Relaxed structures: F-43m ScPtSb(110) on Fm-3m KF(100)

3 cells of ScPtSb(110) on 6 of KF(100), with [1-1-2] along [011]; the film is strained by +2.0% and −3.9% in the plane and +1.1% along its normal. The learned potential PET-MAD placed the film on the substrate, for up to three pairs of terminations. DFT then relaxed up to 6 Å on each side of the interface, with the rest of the substrate held and the rest of the film rigid, and the same atoms of each slab alone.

The interface (42 F, 42 K, 30 Pt, 30 Sb and 30 Sc atoms), relaxed in r2SCAN+rVV10:
174
Lattice="7.4622 0 0 0 11.1933 0 0 0 53.76" pbc="T T F"
K 0 0 6.99
K 3.731 0 6.99
F 1.865 1.864 7.013
F 5.596 1.864 7.013
K 0 3.731 6.99
K 3.731 3.731 6.99
F 1.865 5.595 7.013
F 5.596 5.595 7.013
K 0 7.462 6.99
K 3.731 7.462 6.99
F 1.865 9.326 7.013
F 5.596 9.326 7.013
F 0.004 0.005 9.624
F 3.735 0.005 9.624
K 1.875 1.873 9.637
K 5.606 1.873 9.637
F 0.004 3.737 9.624
F 3.735 3.737 9.624
K 1.875 5.604 9.637
K 5.606 5.604 9.637
F 0.004 7.468 9.624
F 3.735 7.468 9.624
K 1.875 9.335 9.637
K 5.606 9.335 9.637
K 0 0 12.28
K 3.731 0 12.28
F 1.866 1.866 12.28
F 5.597 1.866 12.28
K 0 3.731 12.28
K 3.731 3.731 12.28
F 1.866 5.597 12.28
F 5.597 5.597 12.28
K 0 7.462 12.28
K 3.731 7.462 12.28
F 1.866 9.328 12.28
F 5.597 9.328 12.28
F 0 0 14.919
F 3.731 0 14.919
K 1.866 1.866 14.919
K 5.597 1.866 14.919
F 0 3.731 14.919
F 3.731 3.731 14.919
K 1.866 5.597 14.919
K 5.597 5.597 14.919
F 0 7.462 14.919
F 3.731 7.462 14.919
K 1.866 9.328 14.919
K 5.597 9.328 14.919
K 0 0 17.557
K 3.731 0 17.557
F 1.866 1.866 17.557
F 5.597 1.866 17.557
K 0 3.731 17.557
K 3.731 3.731 17.557
F 1.866 5.597 17.557
F 5.597 5.597 17.557
K 0 7.462 17.557
K 3.731 7.462 17.557
F 1.866 9.328 17.557
F 5.597 9.328 17.557
K 1.864 1.873 20.148
F 3.739 0.021 20.221
K 5.591 1.87 20.162
F 3.738 3.741 20.245
F 7.444 3.704 20.206
K 1.824 5.551 20.183
K 5.627 5.612 20.168
K 5.571 9.306 20.163
K 1.891 9.365 20.178
F 7.451 11.189 20.227
F 3.638 7.427 20.273
F 0.087 7.496 20.285
F 1.85 1.872 22.601
F 5.646 5.437 22.613
F 5.54 9.484 22.607
K 7.385 0.097 22.935
K 3.822 3.63 23.004
K 3.92 7.306 23.03
K 3.699 0.065 23.195
K 7.203 7.614 23.155
K 0 3.622 23.296
F 5.574 1.823 23.988
F 2.605 9.131 24.119
F 1.067 5.767 24.212
Sc 5.498 1.776 26.095
Sb 5.381 7.317 26.126
Sc 2.922 9.222 26.139
Sb 2.932 3.547 26.186
Sc 0.583 5.562 26.177
Sb 0.431 11.074 26.186
Pt 3.003 0.767 26.394
Pt 5.52 4.532 26.351
Pt 0.446 8.29 26.464
Sb 6.795 3.549 28.439
Sc 4.337 5.488 28.447
Pt 6.766 0.848 28.518
Sc 1.838 1.765 28.482
Pt 1.802 4.572 28.518
Sb 1.815 7.288 28.487
Pt 4.279 8.286 28.509
Sc 6.796 9.239 28.513
Sb 4.31 11.001 28.451
Pt 3.074 0.793 30.726
Sc 5.565 1.764 30.73
Sb 3.039 3.574 30.73
Pt 5.562 4.527 30.718
Sc 0.593 5.489 30.733
Sb 5.52 7.299 30.727
Pt 0.583 8.26 30.742
Sc 3.083 9.223 30.729
Sb 0.548 11.041 30.734
Pt 6.809 0.804 32.987
Sc 1.852 1.751 32.986
Sb 6.779 3.572 32.986
Pt 1.835 4.535 32.987
Sc 4.339 5.482 32.986
Sb 1.804 7.303 32.986
Pt 4.322 8.266 32.987
Sc 6.827 9.213 32.986
Sb 4.292 11.034 32.986
Pt 3.078 0.804 35.253
Sc 5.583 1.751 35.251
Sb 3.048 3.572 35.251
Pt 5.566 4.535 35.253
Sc 0.608 5.482 35.251
Sb 5.535 7.303 35.251
Pt 0.591 8.266 35.253
Sc 3.095 9.213 35.251
Sb 0.561 11.034 35.251
Pt 6.809 0.804 37.518
Sc 1.852 1.751 37.517
Sb 6.779 3.572 37.517
Pt 1.835 4.535 37.518
Sc 4.339 5.482 37.517
Sb 1.804 7.303 37.517
Pt 4.322 8.266 37.518
Sc 6.827 9.213 37.517
Sb 4.292 11.034 37.517
Pt 3.078 0.804 39.784
Sc 5.583 1.751 39.782
Sb 3.048 3.572 39.782
Pt 5.566 4.535 39.784
Sc 0.608 5.482 39.782
Sb 5.535 7.303 39.782
Pt 0.591 8.266 39.784
Sc 3.095 9.213 39.782
Sb 0.561 11.034 39.782
Pt 6.809 0.804 42.049
Sc 1.852 1.751 42.048
Sb 6.779 3.572 42.048
Pt 1.835 4.535 42.049
Sc 4.339 5.482 42.048
Sb 1.804 7.303 42.048
Pt 4.322 8.266 42.049
Sc 6.827 9.213 42.048
Sb 4.292 11.034 42.048
Pt 3.065 0.814 44.304
Sc 5.575 1.77 44.318
Sb 3.053 3.558 44.303
Pt 5.552 4.545 44.304
Sc 0.6 5.501 44.318
Sb 5.541 7.289 44.303
Pt 0.578 8.276 44.304
Sc 3.087 9.232 44.318
Sb 0.566 11.02 44.303
Pt 6.71 0.841 46.396
Pt 1.735 4.572 46.396
Pt 4.223 8.303 46.396
Sc 1.768 1.78 46.478
Sc 4.255 5.511 46.478
Sc 6.742 9.242 46.478
Sb 6.652 3.6 46.763
Sb 1.677 7.331 46.763
Sb 4.165 11.062 46.763

The strained slab of F-43m ScPtSb(110) alone (30 Pt, 30 Sb and 30 Sc atoms), relaxed in r2SCAN+rVV10:
90
Lattice="7.4622 0 0 0 11.1933 0 0 0 34.56" pbc="T T F"
Sb 2.854 3.591 6.901
Sb 5.341 7.323 6.901
Sb 0.366 11.054 6.901
Sc 5.433 1.759 7.198
Sc 0.458 5.49 7.198
Sc 2.945 9.221 7.198
Pt 2.936 0.78 7.295
Pt 5.423 4.511 7.295
Pt 0.448 8.242 7.295
Sc 1.821 1.769 9.346
Sc 4.308 5.5 9.346
Sc 6.795 9.231 9.346
Pt 6.747 0.828 9.381
Sb 6.759 3.549 9.366
Pt 1.773 4.559 9.381
Sb 1.784 7.28 9.366
Pt 4.26 8.29 9.381
Sb 4.272 11.011 9.366
Pt 3.052 0.793 11.62
Sc 5.55 1.752 11.625
Sb 3.016 3.569 11.614
Pt 5.539 4.525 11.62
Sc 0.575 5.483 11.625
Sb 5.503 7.3 11.614
Pt 0.564 8.256 11.62
Sc 3.062 9.214 11.625
Sb 0.528 11.031 11.614
Pt 6.786 0.798 13.877
Sc 1.828 1.746 13.876
Sb 6.756 3.566 13.876
Pt 1.811 4.529 13.877
Sc 4.316 5.477 13.876
Sb 1.781 7.297 13.876
Pt 4.298 8.26 13.877
Sc 6.803 9.208 13.876
Sb 4.268 11.028 13.876
Pt 3.055 0.798 16.143
Sc 5.559 1.746 16.141
Sb 3.025 3.566 16.141
Pt 5.542 4.529 16.143
Sc 0.585 5.477 16.141
Sb 5.512 7.297 16.141
Pt 0.567 8.26 16.143
Sc 3.072 9.208 16.141
Sb 0.537 11.028 16.141
Pt 6.786 0.798 18.408
Sc 1.828 1.746 18.407
Sb 6.756 3.566 18.407
Pt 1.811 4.529 18.408
Sc 4.316 5.477 18.407
Sb 1.781 7.297 18.407
Pt 4.298 8.26 18.408
Sc 6.803 9.208 18.407
Sb 4.268 11.028 18.407
Pt 3.055 0.798 20.674
Sc 5.559 1.746 20.672
Sb 3.025 3.566 20.672
Pt 5.542 4.529 20.674
Sc 0.585 5.477 20.672
Sb 5.512 7.297 20.672
Pt 0.567 8.26 20.674
Sc 3.072 9.208 20.672
Sb 0.537 11.028 20.672
Pt 6.786 0.798 22.939
Sc 1.828 1.746 22.938
Sb 6.756 3.566 22.938
Pt 1.811 4.529 22.939
Sc 4.316 5.477 22.938
Sb 1.781 7.297 22.938
Pt 4.298 8.26 22.939
Sc 6.803 9.208 22.938
Sb 4.268 11.028 22.938
Pt 3.041 0.808 25.194
Sc 5.551 1.764 25.207
Sb 3.03 3.552 25.193
Pt 5.529 4.539 25.194
Sc 0.576 5.495 25.207
Sb 5.517 7.283 25.193
Pt 0.554 8.271 25.194
Sc 3.064 9.227 25.207
Sb 0.542 11.014 25.193
Pt 6.686 0.836 27.286
Pt 1.712 4.567 27.286
Pt 4.199 8.298 27.286
Sc 1.744 1.775 27.367
Sc 4.231 5.506 27.367
Sc 6.719 9.237 27.367
Sb 6.629 3.594 27.653
Sb 1.654 7.325 27.653
Sb 4.141 11.057 27.653
